Relaxed point defects in Hf9Re4Co (P63/mmc)

Each is one defect in a periodic cell, named by the atoms that it adds and removes. Nearby atoms may have rearranged, and its site needn't be the most stable one. Unless it was free, the lattice is the bulk crystal's, which may come from another functional.

One interstitial O atom (Co2Hf18ORe8), relaxed in r2SCAN with the lattice free:
29
Lattice="0 0 -8.4157 -4.2784 -7.4104 0 -4.2784 7.4104 0" pbc="T T T"
Re -4.277 7.406 -8.394
Hf -4.276 -4.474 -7.877
Hf -6.008 -1.474 -7.877
Hf -2.545 -1.474 -7.877
O -4.276 2.466 -7.6
Co -4.276 -2.474 -6.288
Hf -4.276 0.622 -6.3
Re -7.153 0.806 -6.268
Re -1.4 0.806 -6.268
Hf -5.873 3.388 -6.3
Hf -2.68 3.388 -6.3
Re -4.276 5.787 -6.268
Hf -4.276 -4.449 -4.678
Hf -5.987 -1.487 -4.678
Hf -2.566 -1.487 -4.678
Re -4.276 7.406 -4.155
Hf -5.996 1.473 -3.695
Hf -2.557 1.473 -3.695
Hf -4.276 4.452 -3.695
Re -4.276 -5.786 -2.073
Hf -5.896 -3.409 -2.072
Hf -2.657 -3.409 -2.072
Re -7.145 -0.818 -2.073
Re -1.408 -0.818 -2.073
Hf -4.276 -0.604 -2.072
Co -4.276 2.466 -2.142
Hf -5.976 1.485 -0.447
Hf -2.577 1.485 -0.447
Hf -4.276 4.429 -0.447
